Relaxed structures from a DFT study of one CH4 molecule in organosilicate glass (SiCOH) with one methyl group to each Si (modelled as Si22C22O33H66)

They can include metastable forms, forms that only their symmetry keeps from distorting, and reference structures, such as a clean host or a free molecule. Many lattices were held, and may come from another functional. Learned potentials proposed many of the starting structures, and made any amorphous part.

A cell of the film with one added CH4 (23 C, 70 H, 33 O and 22 Si atoms), relaxed in r2SCAN+rVV10:
148
Lattice="11.8319 -0.1017 0.5703 -0.1065 12.2159 -0.0664 0.5727 -0.072 11.2829" pbc="T T T"
H 1.642 7.581 0.195
H 2.647 6.129 0.348
Si 1.856 0.77 0.423
O 8.897 7.743 0.487
H 11.48 1.656 0.645
H 8.058 4.549 0.584
O 5.362 1.684 0.781
O 11.639 4.947 0.75
H 4.656 5.505 0.819
O 1.252 11.493 0.769
C 1.949 6.783 0.875
H 4.901 7.262 0.888
C 5.404 6.292 0.961
Si 0.488 5.832 1.44
Si 7.413 11.128 1.402
H 3.475 9.539 1.508
H 9.859 11.381 1.618
H 2.483 7.229 1.718
O 0.257 9.266 1.738
O 7.365 9.532 1.695
H 9.132 0.728 1.822
O 2.174 1.631 1.771
H 9.585 3.379 1.865
Si 8.344 8.264 1.92
C 8.976 11.883 2.024
Si 1.271 10.496 2.057
O 6.104 11.813 2.108
Si 5.719 1.142 2.267
C 2.989 9.934 2.407
O 0.932 4.744 2.561
Si 6.24 6.1 2.585
O 11.207 6.708 2.683
O 7.536 7.082 2.652
O 6.745 4.585 2.783
H 3.601 10.767 2.771
O 6.911 1.996 2.92
C 9.394 3.453 2.936
O 9.556 8.722 2.893
H 9.026 11.81 3.116
O 4.381 1.215 3.187
Si 2.887 1.846 3.203
Si 11.079 8.243 3.205
H 3.001 9.157 3.181
H 9.812 4.41 3.272
O 0.638 11.267 3.34
H 9.965 2.661 3.434
Si 7.615 3.38 3.445
O 2.978 3.424 3.55
H 5.58 9.516 3.545
O 5.265 6.482 3.823
Si 1.868 4.585 3.876
O 2.687 5.965 4.174
O 2.005 1.147 4.362
H 6.783 8.701 4.545
C 6.036 9.5 4.536
H 0.744 8.442 4.578
Si 0.89 0.003 4.707
H 6.551 10.455 4.675
H 10.67 1.197 4.839
Si 4.079 6.396 4.921
C 11.489 8.343 4.999
C 7.56 3.501 5.287
C 0.806 4.128 5.31
H 5.825 1.055 5.373
H 11.083 7.481 5.535
O 3.885 7.886 5.546
H 11.096 9.249 5.469
H 11.941 3.233 5.595
H 7.964 4.469 5.604
H 7.441 0.375 5.687
C 11.066 0.6 5.667
H 8.182 2.723 5.739
H 6.555 3.404 5.7
Si 4.792 9.22 5.849
H 10.255 11.995 5.784
H 4.493 4.168 5.883
O 1.308 11.382 5.926
O 3.781 10.479 5.968
C 6.46 0.582 6.122
H 9.233 6.521 6.119
H 7.492 6.813 6.1
H 1.397 3.769 6.159
H 12.049 4.888 6.213
C 4.459 5.193 6.268
H 8.606 8.17 6.285
H 3.628 1.365 6.369
H 5.885 11.871 6.38
H 11.086 1.22 6.567
C 8.436 7.125 6.563
H 5.419 5.405 6.751
Si 2.671 11.304 6.839
H 6.576 1.241 6.983
H 3.686 5.231 7.044
C 3.376 0.802 7.27
O 5.583 9.028 7.26
H 7.677 10.915 7.354
H 9.824 2.974 7.451
H 2.603 1.355 7.819
H 4.266 0.749 7.903
H 1.547 5.663 7.929
H 8.352 2.26 8.134
H 8.779 12.026 8.187
H 1.936 9.417 8.29
C 8.188 11.112 8.299
C 9.33 2.684 8.383
Si 8.353 6.918 8.392
C 2.32 10.433 8.427
H 8.88 10.282 8.484
H 3.519 7.542 8.56
H 1.733 4.071 8.679
O 8.387 5.343 8.786
Si 5.723 8.577 8.815
H 9.93 1.899 8.859
H 4.274 2.82 8.919
C 1.637 5.141 8.888
O 6.971 7.551 8.953
H 3.237 10.384 9.026
H 1.591 10.989 9.024
O 9.591 7.686 9.115
H 5.905 3.346 9.345
H 2.558 5.48 9.369
C 4.205 7.72 9.393
Si 9.197 4.128 9.527
H 11.408 9.969 9.469
O 6.176 0.338 9.722
C 4.976 2.93 9.75
O 6.029 9.907 9.711
Si 7.004 11.215 9.706
O 10.722 4.612 9.849
H 4.474 6.753 9.828
H 0.834 0.978 9.85
H 3.67 8.296 10.15
H 1.451 2.542 10.429
H 4.559 3.666 10.448
Si 11.983 5.381 10.493
O 11.701 6.989 10.529
Si 10.421 7.996 10.479
C 10.982 9.743 10.451
Si 5.239 1.322 10.617
H 10.143 10.426 10.61
C 1.117 1.548 10.741
O 3.813 0.565 10.859
H 7.277 3.701 11.049
C 8.366 3.724 11.118
O 7.869 11.276 11.08
H 11.746 9.936 11.21
H 6.698 6.156 11.423
H 8.687 2.748 11.499

A cell of the film (22 C, 66 H, 33 O and 22 Si atoms), relaxed in r2SCAN+rVV10:
143
Lattice="11.8319 -0.1017 0.5703 -0.1065 12.2159 -0.0664 0.5727 -0.072 11.2829" pbc="T T T"
H 1.643 7.69 0.236
H 6.027 5.23 0.283
Si 1.714 0.912 0.393
H 2.611 6.218 0.464
O 5.186 1.803 0.669
H 11.254 1.623 0.787
H 8.303 4.315 0.83
O 11.596 5.072 0.803
H 4.779 6.374 0.773
O 1.223 11.611 0.774
C 1.909 6.904 0.947
C 5.356 5.505 1.101
Si 7.294 11.196 1.173
H 4.661 4.677 1.28
O 7.212 9.591 1.421
H 9.744 11.416 1.373
Si 0.422 5.977 1.496
H 9.025 0.754 1.687
O 2.107 1.788 1.712
Si 8.197 8.326 1.673
O 0.068 9.459 1.744
H 3.313 9.58 1.677
H 2.424 7.359 1.798
C 8.869 11.896 1.823
O 6.003 11.901 1.904
Si 5.617 1.226 2.118
Si 1.127 10.646 2.085
O 7.365 7.104 2.29
C 2.804 10.032 2.535
H 9.725 3.464 2.558
O 0.838 4.889 2.631
Si 6.282 5.945 2.626
O 6.828 2.109 2.693
O 11.129 6.861 2.699
O 9.345 8.783 2.724
H 3.431 10.863 2.882
H 8.936 11.751 2.907
O 4.323 1.308 3.102
Si 2.844 1.983 3.132
Si 10.868 8.4 3.151
O 7.069 4.69 3.271
H 2.764 9.297 3.346
O 0.479 11.487 3.327
C 9.378 3.095 3.528
O 2.966 3.563 3.472
H 9.742 2.07 3.647
H 5.836 9.728 3.575
Si 7.536 3.193 3.698
O 5.273 6.524 3.754
Si 1.859 4.709 3.878
O 2.679 6.095 4.134
O 1.969 1.313 4.308
H 9.858 3.717 4.295
H 6.951 8.672 4.449
C 6.285 9.533 4.552
Si 0.974 0.094 4.737
H 0.329 8.686 4.668
Si 4.083 6.533 4.848
H 6.892 10.405 4.821
C 11.098 8.591 4.968
H 10.67 9.532 5.328
H 5.887 2.658 5.449
C 6.972 2.801 5.42
C 0.902 4.226 5.376
O 3.928 8.069 5.362
H 10.688 1.272 5.457
H 10.612 7.772 5.506
H 12.045 3.308 5.714
H 0.314 5.075 5.744
O 1.661 11.361 5.718
H 7.433 1.869 5.77
Si 4.988 9.236 5.812
H 4.491 4.357 5.934
H 3.899 1.398 6.025
C 11.279 0.625 6.112
H 7.232 3.59 6.133
O 4.167 10.603 6.057
H 1.558 3.889 6.185
H 8.354 7.64 6.216
C 4.427 5.399 6.264
H 9.153 6.063 6.354
H 7.39 6.171 6.363
H 10.537 12.004 6.355
C 8.305 6.663 6.706
Si 2.946 11.439 6.739
H 5.365 5.649 6.771
C 3.634 0.97 6.996
H 11.531 1.197 7.011
H 3.628 5.467 7.01
H 7.279 11.518 7.115
O 5.69 8.757 7.199
H 9.592 3.235 7.415
H 2.874 1.61 7.459
H 4.527 0.982 7.628
H 8.488 10.511 7.933
H 1.647 5.679 8.009
C 7.902 11.435 8.013
H 8.703 0.063 8.091
H 8.232 2.45 8.237
H 2.067 9.662 8.204
C 2.462 10.674 8.349
C 9.243 2.848 8.379
Si 8.358 6.845 8.542
H 9.896 2.015 8.662
H 4.464 3.065 8.684
H 1.847 4.125 8.833
Si 5.789 8.589 8.808
H 1.684 11.262 8.845
O 9.733 7.617 8.947
C 1.724 5.202 8.991
H 3.314 10.627 9.036
O 7.127 7.728 9.114
H 3.395 8.012 9.115
H 11.486 9.992 9.244
O 8.3 5.388 9.269
H 4.479 6.623 9.344
H 2.622 5.582 9.48
C 4.359 7.697 9.521
O 5.914 10.056 9.506
Si 6.841 11.393 9.517
O 5.97 0.479 9.617
H 5.912 3.598 9.552
C 4.926 3.133 9.672
Si 9.275 4.142 9.699
O 10.807 4.696 9.818
H 0.563 1.041 9.935
C 10.999 9.818 10.208
H 4.321 3.811 10.285
Si 10.479 8.061 10.326
H 10.127 10.48 10.265
Si 5.059 1.494 10.499
H 1.082 2.639 10.523
Si 12.033 5.472 10.523
O 11.773 7.086 10.516
H 4.335 7.856 10.601
O 3.598 0.801 10.709
C 0.855 1.612 10.823
O 7.767 11.408 10.855
H 11.703 10.09 11.002
C 8.772 3.474 11.339
H 7.746 3.099 11.368
H 9.436 2.644 11.608
O 9.451 7.794 11.563
